Relaxed structures from a DFT study of these cases:
- N on Si's site with added H near the interface of SiO2 on Si(001)
- N on Si's site near the interface of SiO2 on Si(001)

They can include metastable forms and reference structures, such as a clean host or a free molecule. Learned potentials proposed many of the starting structures, and made any amorphous part.

A periodic cell (H6NO86Si165, net moment 1 μB), relaxed in r2SCAN:
258
Lattice="12.1738 0 0 0 12.1738 0 -0.3008 0.1299 29.8115" pbc="T T T"
O 0.961 8.331 0.014
O 5.969 6.081 0.109
Si 9.352 11.264 0.113
O 3.803 1.401 0.226
Si 2.457 8.957 0.409
Si 2.252 0.934 0.548
O 10.403 10.099 0.489
Si 4.481 5.559 0.644
Si 11.719 7.687 0.646
Si 7.107 10.578 0.636
Si 5.287 1.93 0.703
Si 11.895 3.919 0.743
Si 7.459 6.625 0.675
Si 9.548 3.292 0.905
O 9.866 0.316 1.024
Si 2.313 10.99 1.689
Si 3.51 7.345 1.832
Si 6.104 0.089 1.937
Si 7.2 8.599 1.94
Si 10.896 9.443 1.934
Si 1.098 2.443 1.962
Si 8.403 4.976 2.047
Si 12.086 5.877 2.001
Si 4.815 3.745 2.078
Si 9.645 1.403 2.232
Si 5.318 8.016 3.249
Si 0.502 10.429 3.175
Si 4.16 11.572 3.159
Si 2.905 3.153 3.321
Si 1.752 6.65 3.27
Si 6.631 4.296 3.425
Si 10.231 5.563 3.408
Si 9.03 9.105 3.352
Si 7.79 0.697 3.454
Si 11.558 1.8 3.47
Si 3.527 1.236 4.573
Si 1.107 8.557 4.555
Si 4.735 9.81 4.637
Si 10.843 3.691 4.73
Si 2.344 4.926 4.736
Si 5.977 6.187 4.661
Si 8.426 10.972 4.698
Si 12.107 12.123 4.735
Si 7.188 2.494 4.807
Si 9.632 7.35 4.784
Si 1.759 0.629 6.029
Si 5.309 1.854 6.034
Si 11.505 7.98 6.039
Si 2.912 9.162 5.983
Si 6.57 10.368 6.032
Si 9.024 3.092 6.129
Si 0.498 4.318 6.069
Si 4.179 5.54 6.054
Si 7.779 6.74 6.09
Si 10.248 11.583 6.073
Si 5.966 0.035 7.379
Si 9.663 1.254 7.444
Si 1.125 2.47 7.395
Si 4.749 3.692 7.405
Si 12.073 6.143 7.421
Si 3.538 7.359 7.398
Si 7.163 8.553 7.442
Si 10.853 9.768 7.432
Si 2.337 10.978 7.379
Si 8.371 4.919 7.483
Si 7.797 0.64 8.742
Si 4.148 11.589 8.74
Si 11.491 1.907 8.803
Si 2.938 3.094 8.767
Si 6.515 4.305 8.843
Si 10.24 5.534 8.789
Si 1.73 6.728 8.774
Si 5.343 7.923 8.815
Si 9.009 9.155 8.78
Si 0.511 10.421 8.758
Si -0.088 0.069 10.138
Si 3.556 1.251 10.097
Si 7.222 2.461 10.119
Si 1.087 8.563 10.089
Si 4.749 9.779 10.113
Si 8.389 10.993 10.116
Si 10.915 3.756 10.2
Si 2.346 4.903 10.157
Si 9.569 7.317 10.151
Si 5.843 6.105 10.283
Si 5.41 1.791 11.444
Si 11.418 7.978 11.431
Si 2.897 9.198 11.399
Si 10.216 11.65 11.447
Si 1.74 0.7 11.488
Si 9.05 3.108 11.475
Si 7.752 6.667 11.54
Si 6.567 10.348 11.48
Si 0.595 4.402 11.606
Si 3.993 5.452 11.749
Si 10.724 9.784 12.749
Si 9.673 1.308 12.828
Si 6.977 8.461 12.829
Si 2.293 10.969 12.758
Si 5.992 12.177 12.842
Si 1.228 2.518 12.93
Si 4.841 3.533 12.88
Si 8.477 4.871 12.918
Si 0.082 6.36 12.907
Si 3.047 6.529 13.792
N 1.366 7.153 13.888
Si 0.425 10.362 14.04
Si 8.86 9.146 14.096
Si 4.139 11.457 14.123
Si 7.84 0.705 14.171
Si 11.508 1.932 14.196
Si 10.417 5.56 14.156
Si 3.137 2.845 14.35
Si 6.624 4.186 14.295
Si 5.113 7.81 14.254
Si 1.069 8.392 15.178
Si 9.68 7.389 15.405
Si 8.371 11.012 15.442
Si -0.116 12.188 15.409
Si 6.024 6.095 15.55
Si 10.988 3.766 15.597
Si 2.821 4.821 15.555
Si 4.77 9.715 15.572
Si 3.61 0.929 15.679
Si 7.197 2.351 15.76
Si 7.977 6.563 16.689
Si 11.357 8.359 16.696
Si 2.785 9.143 16.655
Si 10.319 11.348 16.696
Si 0.843 4.303 16.786
Si 6.456 10.876 16.788
Si 1.752 12.099 16.81
Si 8.959 3.538 16.875
Si 5.577 0.991 17.009
Si 4.483 5.382 17.146
O 10.929 9.879 17.084
O 8.343 5.035 17.151
O 2.057 10.523 17.16
O 0.653 5.648 17.672
O 1.169 3.116 17.875
H 5.043 4.221 17.896
H 10.065 12.115 17.945
O 7.846 7.564 17.971
O 3.018 8.193 17.989
O 11.514 7.756 18.206
O 6.926 10.122 18.18
O 1.384 0.545 18.275
O 9.311 3.083 18.414
Si 4.154 7.206 18.628
Si 11.85 6.296 18.778
Si 7.012 8.641 18.833
Si 1.633 1.992 18.944
O 10.492 5.436 18.894
O 5.491 8.095 18.915
Si 4.639 1.305 19.195
O 3.228 2.146 19.215
Si 9.725 4.175 19.552
O 4.352 11.98 19.798
O 3.727 6.726 20.147
O 5.639 2.107 20.189
O 0.456 6.369 20.169
O 7.785 8.786 20.244
O 0.772 2.029 20.319
O 8.448 4.723 20.355
O 10.76 3.452 20.523
H 2.144 11.016 20.611
O 6.102 5.749 20.768
O 8.026 1.442 21.048
O 10.618 0.876 21.092
Si 11.559 2.208 21.134
H 2.442 7.98 21.125
O 8.758 11.118 21.105
Si 3.483 11.387 21.06
Si 4.739 6.371 21.387
Si 6.591 2.027 21.493
Si 7.321 4.952 21.471
Si 8.123 9.693 21.543
Si 9.146 0.423 21.617
Si 0.562 6.962 21.661
O 4.213 10.093 21.697
O 1.743 8.056 21.784
O 11.34 7.666 22.049
O 6.799 3.531 22.051
O 3.395 0.368 22.194
O 5.108 7.711 22.201
O 4.056 5.248 22.321
O 6.734 9.865 22.344
O 9.19 9.011 22.527
O 5.906 1.106 22.649
O 0.798 5.683 22.626
Si 5.255 9.271 22.605
O 11.826 2.633 22.677
O 7.822 5.841 22.731
O 9.064 0.51 23.235
Si 4.375 1.151 23.209
O 3.926 2.696 23.169
O 9.997 4.554 23.184
Si 10.404 8.229 23.224
Si 3.91 4.243 23.58
Si 11.04 3.489 23.812
Si 8.983 5.633 23.843
O 9.774 7.016 24.103
Si 1.096 5.308 24.16
O 11.29 9.149 24.228
O 4.988 9.431 24.203
O 2.489 4.526 24.279
O 11.32 0.211 24.451
Si 9.871 0.914 24.567
O 4.267 0.462 24.68
O 10.134 2.5 24.71
O -0.056 4.299 24.704
O 5.072 4.512 24.682
O 1.139 6.665 25.022
O 1.718 11.987 24.959
O 4.803 7.052 25.132
O 8.395 5.101 25.246
Si 5.438 8.503 25.459
O 7.065 8.493 25.607
Si 0.24 12.146 25.602
Si 11.186 9.375 25.838
Si 3.107 12.277 25.756
O 9.077 0.442 25.873
Si 4.958 5.62 25.859
O 9.594 9.425 26.104
O -0.228 10.743 26.304
Si 1.125 7.374 26.471
O 2.265 8.524 26.495
O 0.328 1.31 26.557
O 11.869 8.129 26.637
Si 8.075 9.27 26.621
O 2.922 1.391 26.733
Si 7.762 5.083 26.728
O 6.296 5.761 26.742
O 3.331 11.004 26.724
O 3.693 5.24 26.771
O 7.462 10.76 26.807
O 4.822 8.964 26.89
O 7.461 3.567 27.186
Si 8.286 12.105 27.168
Si 3.326 9.478 27.255
Si 1.566 1.925 27.453
O 1.756 3.547 27.61
O 1.396 6.206 27.581
O 7.277 1.049 27.733
O 8.744 5.891 27.74
Si 2.485 5.003 27.808
O 8.164 8.483 28.029
Si 7.28 2.522 28.398
O 9.321 11.744 28.36
Si 8.735 7.158 28.788
O 3.007 9.388 28.843
O 1.27 1.217 28.884
H -0.174 4.29 29.147
O 5.885 2.604 29.237
H 6.014 10.492 29.207
O 3.158 5.156 29.277
O 10.261 7.43 29.329
O 8.549 2.801 29.354

A periodic cell (H6NO86Si165, charge -1), relaxed in r2SCAN:
258
Lattice="12.1738 0 0 0 12.1738 0 -0.3008 0.1299 29.8115" pbc="T T T"
O 0.963 8.313 0.003
O 5.969 6.05 0.104
Si 9.35 11.243 0.109
O 3.803 1.377 0.212
Si 2.459 8.937 0.408
Si 2.252 0.914 0.545
O 10.407 10.082 0.479
Si 4.482 5.535 0.648
Si 11.723 7.669 0.642
Si 7.106 10.552 0.629
Si 5.284 1.905 0.702
Si 11.899 3.896 0.746
Si 7.455 6.597 0.681
Si 9.551 3.27 0.906
O 9.862 0.298 1.014
Si 2.309 10.97 1.683
Si 3.507 7.322 1.829
Si 6.102 0.062 1.93
Si 7.192 8.572 1.934
Si 10.895 9.424 1.927
Si 1.103 2.418 1.964
Si 12.087 5.857 1.995
Si 4.812 3.717 2.078
Si 8.399 4.945 2.052
Si 9.647 1.379 2.231
Si 5.312 7.992 3.246
Si 0.502 10.405 3.172
Si 4.156 11.547 3.152
Si 2.908 3.123 3.329
Si 1.752 6.627 3.27
Si 9.026 9.073 3.336
Si 7.79 0.667 3.446
Si 6.625 4.26 3.429
Si 10.233 5.538 3.404
Si 11.565 1.767 3.467
Si 3.529 1.201 4.581
Si 1.105 8.534 4.554
Si 4.724 9.787 4.63
Si 10.851 3.663 4.719
Si 2.345 4.901 4.735
Si 5.969 6.16 4.653
Si 8.42 10.935 4.68
Si 12.11 12.092 4.739
Si 7.178 2.45 4.81
Si 9.63 7.327 4.776
Si 1.765 0.591 6.041
Si 11.502 7.954 6.035
Si 2.909 9.138 5.986
Si 6.559 10.348 6.015
Si 5.307 1.802 6.058
Si 9.028 3.055 6.103
Si 0.503 4.29 6.066
Si 4.179 5.513 6.056
Si 7.77 6.72 6.073
Si 10.24 11.528 6.054
Si 9.641 1.197 7.401
Si 1.124 2.437 7.39
Si 4.748 3.659 7.402
Si 8.377 4.889 7.439
Si 12.078 6.119 7.412
Si 3.537 7.337 7.398
Si 7.157 8.545 7.415
Si 10.858 9.737 7.439
Si 2.337 10.942 7.405
Si 5.948 12.146 7.419
Si 7.797 0.61 8.747
Si 11.462 1.829 8.742
Si 10.231 5.501 8.75
Si 2.937 3.067 8.77
Si 6.541 4.274 8.808
Si 1.731 6.712 8.777
Si 5.352 7.917 8.798
Si 8.994 9.131 8.76
Si 0.518 10.366 8.787
Si 4.136 11.509 8.812
Si 3.55 1.223 10.11
Si 7.204 2.437 10.117
Si 10.869 3.665 10.093
Si 2.333 4.882 10.149
Si 9.574 7.293 10.108
Si 1.083 8.52 10.14
Si 8.412 10.97 10.117
Si -0.089 12.213 10.128
Si 5.893 6.096 10.212
Si 4.722 9.68 10.213
Si 11.406 7.851 11.431
Si 1.732 0.667 11.497
Si 5.381 1.828 11.467
Si 9.037 3.076 11.454
Si 0.49 4.318 11.464
Si 7.779 6.655 11.511
Si 6.587 10.367 11.488
Si 10.255 11.585 11.471
Si 4.056 5.52 11.649
Si 2.879 9.017 11.592
Si 9.683 1.274 12.807
Si 0.046 6.159 12.803
Si 7.188 8.524 12.805
Si 10.855 9.708 12.756
Si 2.345 10.96 12.769
Si 1.186 2.538 12.861
Si 4.799 3.632 12.861
Si 8.434 4.837 12.906
Si 6.009 12.214 12.853
Si 3.37 7.263 13.199
Si 10.4 5.48 14.061
Si 9.015 9.156 14.124
Si 0.582 10.156 14.07
Si 7.865 0.718 14.187
Si 11.527 1.869 14.161
Si 5.378 7.983 14.204
Si 4.137 11.601 14.151
Si 3.007 3.181 14.29
Si 6.579 4.227 14.282
N 2.375 6.894 14.685
Si -0.023 12.094 15.321
Si 9.779 7.318 15.372
Si 1.377 8.254 15.415
Si 2.549 5.276 15.493
Si 6.031 6.175 15.522
Si 8.438 11.029 15.468
Si 3.585 1.193 15.638
Si 10.962 3.711 15.556
Si 4.836 9.829 15.563
Si 7.192 2.4 15.747
Si 8.016 6.589 16.65
Si 11.463 8.271 16.704
Si 10.438 11.311 16.655
Si 1.792 0.089 16.769
Si 0.748 4.394 16.767
Si 2.903 9.339 16.803
Si 6.499 10.949 16.796
Si 8.959 3.564 16.862
O 11.073 9.83 16.934
Si 5.569 1.069 16.989
Si 4.333 5.614 17.032
O 8.348 5.063 17.158
O 2.291 10.782 17.258
H 4.717 4.344 17.72
O 0.391 5.693 17.663
O 1.272 3.305 17.884
O 7.904 7.65 17.894
H 10.252 12.022 17.949
O 1.276 0.728 18.185
O 3.151 8.48 18.199
O 6.91 10.171 18.204
O 11.453 7.834 18.294
O 9.335 3.124 18.405
Si 4.198 7.327 18.676
Si 7.085 8.681 18.82
Si 1.628 2.115 18.918
Si 11.719 6.355 18.851
O 10.332 5.567 19.05
O 5.607 8.064 19.026
Si 4.643 1.345 19.189
O 3.221 2.164 19.23
Si 9.662 4.2 19.581
O 4.38 12.018 19.806
O 5.631 2.146 20.203
O 0.43 6.358 20.186
O 3.728 6.754 20.154
O 7.911 8.815 20.206
O 0.762 2.132 20.297
O 8.345 4.616 20.391
O 10.736 3.509 20.538
H 2.168 11.015 20.564
O 6.057 5.715 20.814
Si 3.494 11.399 21.038
O 10.617 0.929 21.084
O 8.013 1.471 21.065
Si 11.553 2.268 21.123
H 2.413 7.992 21.101
O 8.779 11.154 21.106
Si 4.708 6.376 21.406
Si 6.566 2.028 21.513
Si 7.263 4.917 21.523
Si 8.165 9.715 21.523
Si 9.151 0.461 21.614
Si 0.556 6.953 21.674
O 4.225 10.108 21.691
O 1.74 8.044 21.789
O 6.741 3.511 22.142
O 11.336 7.657 22.073
O 3.361 0.361 22.193
O 5.098 7.711 22.221
O 3.998 5.264 22.34
O 6.751 9.848 22.288
O 9.215 9.056 22.545
O 5.88 1.069 22.639
O 0.799 5.678 22.643
Si 5.27 9.276 22.585
O 11.824 2.664 22.677
O 7.8 5.833 22.75
O 9.07 0.533 23.233
Si 4.351 1.137 23.201
O 3.919 2.69 23.169
O 9.989 4.567 23.196
Si 10.403 8.238 23.239
Si 3.888 4.237 23.584
Si 11.033 3.502 23.819
Si 8.969 5.639 23.854
O 9.745 7.031 24.109
Si 1.091 5.302 24.177
O 11.3 9.141 24.248
O 5.027 9.446 24.19
O 2.47 4.495 24.301
O 11.318 0.21 24.454
Si 9.873 0.92 24.57
O 4.253 0.453 24.676
O 10.137 2.505 24.72
O -0.073 4.311 24.725
O 5.057 4.517 24.678
O 1.145 6.661 25.035
O 1.711 11.976 24.965
O 4.805 7.06 25.125
O 8.391 5.096 25.256
Si 5.45 8.509 25.447
O 7.076 8.481 25.609
Si 0.235 12.145 25.608
Si 3.101 12.27 25.759
O 9.077 0.436 25.871
Si 4.95 5.628 25.853
Si 11.191 9.37 25.856
O 9.599 9.414 26.121
O -0.233 10.746 26.317
Si 1.131 7.37 26.484
O 2.275 8.517 26.496
O 0.324 1.312 26.555
Si 8.078 9.258 26.63
O 2.918 1.387 26.731
Si 7.752 5.076 26.735
O 6.288 5.758 26.738
O 11.879 8.129 26.655
O 3.328 11 26.73
O 3.685 5.255 26.767
O 7.464 10.749 26.801
O 4.831 8.972 26.877
O 7.448 3.561 27.191
Si 8.287 12.095 27.166
Si 3.334 9.473 27.257
Si 1.563 1.922 27.454
O 1.756 3.543 27.601
O 1.395 6.203 27.595
O 7.276 1.04 27.725
O 8.736 5.882 27.744
Si 2.485 4.998 27.81
O 8.158 8.471 28.037
Si 7.278 2.51 28.4
O 9.32 11.73 28.355
Si 8.731 7.144 28.798
O 3.018 9.37 28.843
O 1.266 1.211 28.88
H -0.173 4.26 29.147
O 5.883 2.585 29.236
H 6.02 10.47 29.194
O 8.552 2.784 29.349
O 3.163 5.132 29.275
O 10.262 7.416 29.324

A periodic cell (H6NO86Si165, charge -1), relaxed in r2SCAN:
258
Lattice="12.1738 0 0 0 12.1738 0 -0.3008 0.1299 29.8115" pbc="T T T"
O 0.994 8.301 0.004
O 6.003 6.041 0.108
Si 9.384 11.226 0.1
O 3.849 1.356 0.219
Si 2.49 8.926 0.406
Si 2.296 0.897 0.546
O 10.447 10.076 0.484
Si 4.512 5.525 0.643
Si 11.751 7.654 0.636
Si 7.143 10.535 0.633
Si 5.327 1.889 0.711
Si 11.939 3.88 0.749
Si 7.49 6.588 0.683
Si 9.59 3.26 0.905
O 9.886 0.295 0.991
Si 2.355 10.951 1.694
Si 3.546 7.312 1.831
Si 6.146 0.045 1.94
Si 7.232 8.559 1.945
Si 10.933 9.407 1.928
Si 1.146 2.399 1.961
Si 12.124 5.845 1.992
Si 4.849 3.706 2.078
Si 8.438 4.935 2.05
Si 9.686 1.363 2.221
Si 0.544 10.379 3.175
Si 4.208 11.519 3.167
Si 2.95 3.101 3.33
Si 1.792 6.607 3.27
Si 5.354 7.973 3.257
Si 9.069 9.061 3.345
Si 6.668 4.246 3.43
Si 10.273 5.52 3.403
Si 7.838 0.651 3.451
Si 11.608 1.738 3.455
Si 3.574 1.178 4.581
Si 1.151 8.511 4.56
Si 10.902 3.636 4.703
Si 2.388 4.88 4.736
Si 6.018 6.142 4.665
Si 4.787 9.762 4.659
Si 8.469 10.925 4.694
Si -0.025 12.066 4.737
Si 7.229 2.438 4.812
Si 9.675 7.308 4.779
Si 1.804 0.561 6.032
Si 11.546 7.931 6.04
Si 2.957 9.111 5.995
Si 5.358 1.774 6.052
Si 9.094 3.033 6.098
Si 0.542 4.264 6.063
Si 4.224 5.483 6.059
Si 7.825 6.7 6.089
Si 6.633 10.321 6.054
Si 10.287 11.516 6.072
Si 9.691 1.189 7.426
Si 1.158 2.404 7.378
Si 4.799 3.623 7.399
Si 8.463 4.865 7.436
Si -0.051 6.094 7.414
Si 3.591 7.307 7.404
Si 10.899 9.712 7.445
Si 2.377 10.919 7.404
Si 5.998 12.132 7.433
Si 7.247 8.515 7.467
Si 2.973 3.01 8.746
Si 7.847 0.589 8.768
Si 11.516 1.822 8.774
Si 6.631 4.218 8.767
Si 10.296 5.492 8.788
Si 1.776 6.677 8.774
Si 5.409 7.893 8.803
Si 9.098 9.086 8.845
Si 0.547 10.354 8.778
Si 4.175 11.487 8.809
Si 3.563 1.182 10.121
Si 7.261 2.419 10.142
Si 10.93 3.668 10.139
Si 2.399 4.827 10.113
Si 6.042 6.043 10.137
Si 1.134 8.51 10.112
Si 8.443 10.946 10.144
Si -0.072 12.179 10.141
Si 9.725 7.251 10.242
Si 4.752 9.663 10.211
Si 1.745 0.581 11.515
Si 5.408 1.79 11.454
Si 9.093 3.086 11.496
Si 0.602 4.256 11.51
Si 4.22 5.421 11.486
Si 7.844 6.644 11.546
Si 6.6 10.338 11.495
Si 10.268 11.578 11.495
Si 11.603 7.859 11.591
Si 2.893 8.998 11.565
Si 9.695 1.272 12.844
Si 4.859 3.597 12.841
Si 7.099 8.478 12.827
Si 10.827 9.721 12.822
Si 2.268 10.877 12.834
Si 5.975 12.173 12.847
Si 1.208 2.435 12.893
Si 3.34 7.06 12.921
Si 8.574 4.879 12.961
Si 0.344 6.09 12.977
N 1.999 6.161 13.736
Si 8.939 9.141 14.139
Si 4.094 11.532 14.149
Si 7.819 0.72 14.156
Si 11.503 1.904 14.238
Si 10.539 5.604 14.246
Si 5.214 7.9 14.18
Si 0.449 10.27 14.215
Si 3.057 3.062 14.267
Si 6.633 4.219 14.28
Si 2.366 5.155 15.2
Si 8.326 11.031 15.426
Si 5.965 6.142 15.497
Si 9.758 7.435 15.52
Si -0.156 12.144 15.451
Si 3.551 1.134 15.611
Si 10.919 3.73 15.641
Si 0.932 8.465 15.636
Si 4.653 9.735 15.575
Si 7.151 2.366 15.744
Si 7.937 6.582 16.65
Si 6.375 10.884 16.74
Si 1.734 0.149 16.804
Si 0.698 4.471 16.774
Si 4.091 5.72 16.822
Si 10.188 11.482 16.761
Si 8.881 3.545 16.878
Si 2.664 9.394 16.86
Si 5.51 1.026 16.965
Si 11.229 8.615 17.002
O 8.258 5.045 17.131
O 2.347 10.921 17.384
H 4.246 4.387 17.484
O 10.567 10.045 17.456
O 0.393 5.838 17.597
H 9.882 0.297 17.831
O 1.309 3.471 17.935
O 7.815 7.602 17.923
O 1.216 0.88 18.17
O 2.983 8.522 18.247
O 6.849 10.15 18.151
O 9.23 3.112 18.426
O 11.33 7.904 18.484
Si 4.057 7.354 18.607
Si 11.691 6.382 18.83
Si 6.984 8.669 18.793
Si 1.625 2.232 18.929
O 10.347 5.502 18.941
O 5.487 8.07 18.927
Si 4.62 1.351 19.17
O 3.223 2.211 19.232
Si 9.629 4.202 19.564
O 4.341 12.038 19.805
O 3.681 6.711 20.087
O 5.652 2.136 20.154
O 0.391 6.288 20.174
O 7.785 8.828 20.192
O 0.759 2.219 20.31
O 8.35 4.705 20.384
O 10.678 3.502 20.538
H 2.13 11.035 20.574
O 6.034 5.74 20.784
H 2.345 8.006 21.018
Si 3.46 11.418 21.037
O 10.625 0.925 21.071
O 8.027 1.489 21.064
Si 11.534 2.287 21.118
O 8.744 11.159 21.086
Si 4.665 6.384 21.351
Si 6.567 2.037 21.479
Si 7.239 4.948 21.501
Si 8.118 9.72 21.497
Si 9.153 0.458 21.597
Si 0.527 6.924 21.644
O 1.7 8.03 21.733
O 4.201 10.135 21.69
O 6.727 3.527 22.092
O 11.306 7.622 22.053
O 3.338 0.38 22.194
O 5.039 7.729 22.161
O 3.977 5.275 22.311
O 6.726 9.854 22.306
O 9.194 9.043 22.482
O 5.873 1.081 22.604
O 0.792 5.672 22.636
Si 5.239 9.281 22.57
O 11.796 2.678 22.674
O 7.758 5.841 22.754
O 3.922 2.701 23.146
O 9.084 0.518 23.22
Si 4.35 1.15 23.183
O 9.968 4.584 23.192
Si 10.374 8.234 23.203
Si 3.881 4.248 23.557
Si 11.009 3.517 23.816
Si 8.939 5.651 23.844
O 9.705 7.049 24.095
Si 1.086 5.298 24.168
O 11.276 9.14 24.209
O 5.002 9.43 24.179
O 2.463 4.487 24.285
O 11.338 0.238 24.442
Si 9.88 0.922 24.555
O 4.266 0.463 24.66
O 10.114 2.512 24.712
O -0.089 4.319 24.721
O 5.053 4.523 24.651
O 1.162 6.655 25.026
O 1.725 11.983 24.955
O 4.81 7.054 25.119
O 8.382 5.099 25.251
Si 5.448 8.504 25.435
O 7.075 8.481 25.599
Si 0.248 12.147 25.596
Si 3.117 12.273 25.744
Si 4.952 5.618 25.839
Si 11.19 9.364 25.82
O 9.097 0.419 25.86
O 9.602 9.409 26.104
O -0.228 10.738 26.28
Si 1.138 7.366 26.473
O 2.277 8.518 26.497
O 0.341 1.299 26.567
O 11.881 8.124 26.622
Si 8.084 9.251 26.618
O 2.938 1.388 26.721
Si 7.753 5.07 26.732
O 6.284 5.74 26.736
O 3.338 11.001 26.716
O 3.686 5.242 26.752
O 7.474 10.743 26.801
O 4.836 8.969 26.868
O 7.465 3.553 27.192
Si 3.342 9.474 27.248
Si 8.314 12.081 27.159
Si 1.585 1.912 27.456
O 1.77 3.535 27.612
O 1.404 6.199 27.588
O 7.317 1.031 27.732
O 8.741 5.875 27.739
Si 2.496 4.995 27.806
O 8.176 8.462 28.027
O 9.35 11.7 28.343
Si 7.316 2.501 28.402
Si 8.753 7.139 28.789
O 3.036 9.373 28.838
O 1.31 1.191 28.883
H -0.137 4.244 29.149
O 5.928 2.57 29.25
H 6.046 10.449 29.207
O 8.595 2.786 29.342
O 3.188 5.138 29.267
O 10.286 7.406 29.317
